Relaxed structures from a DFT study of the CsCl-type RhAl(110) / about 10 Å of melt-quenched TiN / CsCl-type RhAl(110) junction

They can include metastable forms and reference structures, such as a clean host or a free molecule. Learned potentials proposed many of the starting structures, and made any amorphous part.

One of the parted halves (30 Al and 30 Rh atoms), relaxed in r2SCAN with the first 24 atoms held:
60
Lattice="8.9357 0 0 2.9786 8.4246 0 0 0 43" pbc="T T F"
Rh 2.05 2.041 33.801
Rh 5.029 2.041 33.801
Rh 8.007 2.041 33.801
Al 3.54 4.147 33.801
Al 6.518 4.147 33.801
Al 9.497 4.147 33.801
Rh 5.029 6.253 33.801
Rh 8.007 6.253 33.801
Rh 10.986 6.253 33.801
Al 3.54 8.359 33.801
Al 6.518 8.359 33.801
Al 9.497 8.359 33.801
Al 3.54 2.041 35.907
Al 6.518 2.041 35.907
Al 9.497 2.041 35.907
Rh 2.05 4.147 35.907
Rh 5.029 4.147 35.907
Rh 8.007 4.147 35.907
Al 3.54 6.253 35.907
Al 6.518 6.253 35.907
Al 9.497 6.253 35.907
Rh 5.029 8.359 35.907
Rh 8.007 8.359 35.907
Rh 10.986 8.359 35.907
Al 3.54 2.044 27.414
Al 6.518 2.044 27.414
Al 9.497 2.044 27.414
Al 3.54 6.256 27.414
Al 6.518 6.256 27.414
Al 9.497 6.256 27.414
Rh 2.05 4.15 27.583
Rh 5.029 4.15 27.583
Rh 8.007 4.151 27.583
Rh 5.029 8.363 27.583
Rh 8.007 8.363 27.583
Rh 10.986 8.363 27.583
Rh 2.05 2.043 29.635
Rh 5.029 2.043 29.635
Rh 8.007 2.043 29.635
Al 3.54 4.149 29.57
Al 6.518 4.15 29.57
Al 9.497 4.149 29.57
Rh 5.029 6.256 29.635
Rh 8.008 6.256 29.635
Rh 10.986 6.256 29.635
Al 3.539 8.362 29.57
Al 6.518 8.362 29.57
Al 9.497 8.362 29.57
Al 3.54 2.042 31.699
Al 6.518 2.042 31.699
Al 9.497 2.042 31.699
Rh 2.05 4.148 31.707
Rh 5.029 4.148 31.707
Rh 8.007 4.148 31.707
Al 3.54 6.254 31.699
Al 6.518 6.254 31.699
Al 9.497 6.254 31.699
Rh 5.029 8.361 31.707
Rh 8.007 8.361 31.707
Rh 10.986 8.361 31.707

One of the parted halves (30 Al, 34 N, 30 Rh and 34 Ti atoms), relaxed in r2SCAN with the first 24 atoms held:
128
Lattice="8.9357 0 0 2.9786 8.4246 0 0 0 43" pbc="T T F"
Al 1.489 0 6.5
Al 4.468 0 6.5
Al 7.446 0 6.5
Rh 2.979 2.106 6.5
Rh 5.957 2.106 6.5
Rh 8.936 2.106 6.5
Al 1.489 4.212 6.5
Al 4.468 4.212 6.5
Al 7.446 4.212 6.5
Rh 2.979 6.318 6.5
Rh 5.957 6.318 6.5
Rh 8.936 6.318 6.5
Rh 0 0 8.606
Rh 2.979 0 8.606
Rh 5.957 0 8.606
Al 1.489 2.106 8.606
Al 4.468 2.106 8.606
Al 7.446 2.106 8.606
Rh 2.979 4.212 8.606
Rh 5.957 4.212 8.606
Rh 8.936 4.212 8.606
Al 4.468 6.318 8.606
Al 7.446 6.318 8.606
Al 10.425 6.318 8.606
Al 1.486 0 10.705
Al 7.437 0.005 10.712
Rh 2.984 2.09 10.703
Rh 5.962 2.097 10.715
Rh 8.921 2.117 10.691
Al 1.49 4.211 10.693
Al 4.471 4.205 10.69
Al 7.437 4.212 10.709
Rh 2.974 6.327 10.7
Rh 5.967 6.31 10.694
Rh 8.931 6.328 10.714
Al 7.464 8.423 10.715
Rh 2.983 4.192 12.74
Rh 8.914 0.026 12.78
Al 1.412 2.103 12.775
Al 4.518 2.099 12.84
Rh 5.951 4.202 12.796
Rh 8.922 4.221 12.789
Al 4.5 6.312 12.772
Al 10.38 6.321 12.81
Rh 5.977 8.393 12.764
Rh 5.973 0.004 12.862
Al 7.468 2.11 12.888
Al 7.464 6.333 12.879
Rh 2.918 2.045 14.727
Rh 2.978 6.317 14.724
Al 4.474 8.398 14.845
Al 1.534 4.219 14.901
Al 7.436 4.315 14.872
Rh 5.929 6.28 14.919
Rh 6.038 2.084 14.976
Rh 9.002 2.149 15.041
Al 4.338 4.231 15.042
Rh 8.976 6.278 15.022
Al 7.497 8.364 15.041
Al 10.539 8.407 15.207
N 7.402 3.266 16.44
Ti 3.807 1.976 16.877
N 4.028 3.997 16.947
N 4.398 0.118 17.019
Ti 2.806 6.59 17.118
N 10.966 8.383 17.188
Ti 6.354 6.972 17.35
Ti 8.679 4.857 17.42
Ti 5.853 4.2 17.472
Ti 0.964 0.796 17.726
Ti 9.062 7.956 17.734
Ti 7.53 1.947 17.908
N 10.579 5.215 18.007
N 4.489 7.332 17.961
N 2.529 1.998 18.281
Ti 3.095 3.949 18.693
N 8.244 6.518 18.727
N 7.511 3.711 18.94
N 6.154 0.938 19.189
N 8.958 1.369 19.448
N 4.971 4.654 19.372
Ti 7.01 5.396 19.793
Ti 4.593 6.679 19.835
Ti 10.02 5.691 19.878
Ti 5.729 2.786 19.993
Ti 4.457 0.175 20.106
Ti 1.935 1.658 20.159
N 1.78 3.853 20.218
N 2.518 6.872 20.431
Ti 7.611 0.413 20.63
Ti 8.676 3.174 20.609
N 4.037 2.038 20.793
N 5.268 8.32 20.984
N 8.39 5.164 21.3
N 6.896 2.493 21.575
N 8.38 8.061 21.715
Ti 2.553 3.407 21.996
N 1.007 2.297 22.073
N 5.109 5.623 22.068
Ti 6.307 7.176 22.25
Ti 3.249 6.653 22.305
Ti 5.285 1.616 22.525
N 8.584 0.044 22.687
Ti 9.059 6.47 22.721
Ti 7.013 4.512 22.758
Ti 1.603 0.648 22.929
N 2.118 5.088 22.897
Ti 8.096 1.949 23.064
N 4.012 2.865 23.43
Ti 4.375 4.729 23.725
N 7.392 6.389 23.73
N 8.24 3.672 24.044
N 3.215 0.274 24.082
N 6.601 1.075 24.171
Ti 11.053 8.026 24.555
N 3.562 6.481 24.655
Ti 1.955 5.255 24.841
Ti 5.568 6.884 24.769
N 5.898 4.748 24.884
Ti 3.266 2.066 25.015
N 9.552 6.715 25.036
Ti 8.126 8.38 24.95
Ti 7.861 5.223 25.334
Ti 6.277 2.822 25.357
Ti 9.185 2.82 25.564
N 2.038 3.5 25.639
N 4.807 1.59 25.985
N 7.689 3.436 26.499

One of the parted halves (30 Al, 34 N, 30 Rh and 34 Ti atoms, net moment 1.3 μB), relaxed in r2SCAN with the first 24 atoms held:
128
Lattice="8.9357 0 0 2.9786 8.4246 0 0 0 43" pbc="T T F"
Al 1.489 0 6.5
Al 4.468 0 6.5
Al 7.446 0 6.5
Rh 2.979 2.106 6.5
Rh 5.957 2.106 6.5
Rh 8.936 2.106 6.5
Al 1.489 4.212 6.5
Al 4.468 4.212 6.5
Al 7.446 4.212 6.5
Rh 2.979 6.318 6.5
Rh 5.957 6.318 6.5
Rh 8.936 6.318 6.5
Rh 0 0 8.606
Rh 2.979 0 8.606
Rh 5.957 0 8.606
Al 1.489 2.106 8.606
Al 4.468 2.106 8.606
Al 7.446 2.106 8.606
Rh 2.979 4.212 8.606
Rh 5.957 4.212 8.606
Rh 8.936 4.212 8.606
Al 4.468 6.318 8.606
Al 7.446 6.318 8.606
Al 10.425 6.318 8.606
Al 1.487 0 10.705
Al 7.437 0.005 10.712
Rh 2.984 2.091 10.702
Rh 5.963 2.098 10.715
Rh 8.922 2.117 10.692
Al 1.491 4.211 10.694
Al 4.471 4.205 10.69
Al 7.438 4.212 10.71
Rh 2.974 6.327 10.699
Rh 5.968 6.31 10.693
Rh 8.932 6.329 10.714
Al 7.465 8.424 10.715
Rh 2.985 4.193 12.74
Rh 8.915 0.026 12.78
Al 1.414 2.103 12.776
Al 4.519 2.099 12.84
Rh 5.952 4.202 12.796
Rh 8.923 4.221 12.789
Al 4.501 6.312 12.77
Al 10.381 6.321 12.81
Rh 5.978 8.393 12.764
Rh 5.974 0.005 12.863
Al 7.469 2.111 12.889
Al 7.465 6.334 12.879
Rh 2.923 2.047 14.728
Rh 2.981 6.316 14.722
Al 4.477 8.4 14.844
Al 1.535 4.219 14.901
Al 7.436 4.316 14.873
Rh 5.93 6.282 14.917
Rh 6.039 2.086 14.978
Rh 9.003 2.149 15.039
Al 4.34 4.233 15.048
Rh 8.977 6.279 15.022
Al 7.499 8.366 15.044
Al 10.542 8.407 15.205
N 7.403 3.267 16.442
Ti 3.811 1.977 16.88
N 4.4 0.117 17.025
N 4.03 4.003 16.955
Ti 2.812 6.583 17.115
N 10.972 8.377 17.185
Ti 6.358 6.968 17.346
Ti 8.681 4.854 17.42
Ti 5.857 4.197 17.479
Ti 0.966 0.793 17.726
Ti 9.069 7.948 17.727
Ti 7.533 1.942 17.903
N 10.583 5.219 18.011
N 4.492 7.326 17.962
N 2.525 2 18.278
Ti 3.099 3.946 18.7
N 8.247 6.522 18.737
N 7.513 3.701 18.941
N 6.165 0.925 19.19
N 4.976 4.654 19.395
N 8.963 1.356 19.45
Ti 7.02 5.391 19.791
Ti 4.601 6.679 19.83
Ti 10.025 5.683 19.88
Ti 5.728 2.774 19.994
Ti 4.473 0.147 20.093
Ti 1.944 1.649 20.158
N 1.778 3.845 20.218
N 2.527 6.854 20.446
Ti 7.622 0.394 20.625
Ti 8.674 3.163 20.608
N 4.042 2.021 20.777
N 5.275 8.307 20.983
N 8.383 5.143 21.306
N 6.888 2.479 21.576
N 8.384 8.039 21.712
Ti 2.55 3.401 21.996
N 1.006 2.288 22.074
N 5.104 5.611 22.154
Ti 3.251 6.633 22.328
Ti 6.313 7.176 22.257
Ti 5.272 1.592 22.523
N 8.592 0.033 22.69
Ti 9.059 6.44 22.723
Ti 6.996 4.502 22.763
Ti 1.603 0.639 22.918
N 2.101 5.072 22.906
Ti 8.085 1.931 23.063
N 3.997 2.839 23.42
N 7.384 6.375 23.743
Ti 4.355 4.691 23.773
N 3.24 0.26 24.041
N 8.224 3.645 24.048
N 6.593 1.056 24.16
Ti 11.048 8.012 24.558
N 3.545 6.453 24.67
Ti 5.545 6.863 24.772
N 5.894 4.724 24.909
Ti 1.932 5.238 24.851
Ti 8.125 8.352 24.921
Ti 3.262 2.028 25.013
N 9.537 6.704 25.042
Ti 7.867 5.184 25.329
Ti 6.28 2.788 25.37
Ti 9.192 2.802 25.564
N 2.053 3.484 25.632
N 4.804 1.555 25.981
N 7.695 3.392 26.509

One of the parted halves (30 Al and 30 Rh atoms), relaxed in r2SCAN with the first 24 atoms held:
60
Lattice="8.9357 0 0 2.9786 8.4246 0 0 0 43" pbc="T T F"
Al 1.242 0.446 33.886
Al 4.221 0.446 33.886
Al 7.2 0.446 33.886
Rh 2.732 2.552 33.886
Rh 5.71 2.552 33.886
Rh 8.689 2.552 33.886
Al 4.221 4.658 33.886
Al 7.2 4.658 33.886
Al 10.178 4.658 33.886
Rh 2.732 6.764 33.886
Rh 5.71 6.764 33.886
Rh 8.689 6.764 33.886
Rh 2.732 0.446 35.992
Rh 5.71 0.446 35.992
Rh 8.689 0.446 35.992
Al 1.242 2.552 35.992
Al 4.221 2.552 35.992
Al 7.2 2.552 35.992
Rh 2.732 4.658 35.992
Rh 5.71 4.658 35.992
Rh 8.689 4.658 35.992
Al 4.221 6.764 35.992
Al 7.2 6.764 35.992
Al 10.178 6.764 35.992
Al 1.242 2.556 27.498
Al 4.221 2.556 27.498
Al 7.199 2.556 27.498
Al 4.22 6.768 27.498
Al 7.199 6.768 27.498
Al 10.178 6.768 27.498
Rh 2.731 0.449 27.667
Rh 5.71 0.45 27.667
Rh 8.688 0.45 27.667
Rh 2.731 4.662 27.667
Rh 5.71 4.662 27.668
Rh 8.689 4.662 27.667
Al 1.242 0.449 29.654
Al 4.221 0.449 29.654
Al 7.199 0.449 29.654
Rh 2.732 2.555 29.72
Rh 5.71 2.555 29.72
Rh 8.689 2.555 29.72
Al 4.221 4.661 29.654
Al 7.199 4.661 29.654
Al 10.178 4.661 29.654
Rh 2.732 6.767 29.72
Rh 5.71 6.767 29.719
Rh 8.689 6.767 29.72
Rh 2.732 0.447 31.792
Rh 5.71 0.448 31.792
Rh 8.689 0.447 31.792
Al 1.242 2.554 31.784
Al 4.221 2.554 31.784
Al 7.199 2.554 31.784
Rh 2.732 4.66 31.792
Rh 5.71 4.66 31.792
Rh 8.689 4.66 31.792
Al 4.221 6.766 31.784
Al 7.199 6.766 31.784
Al 10.178 6.766 31.784
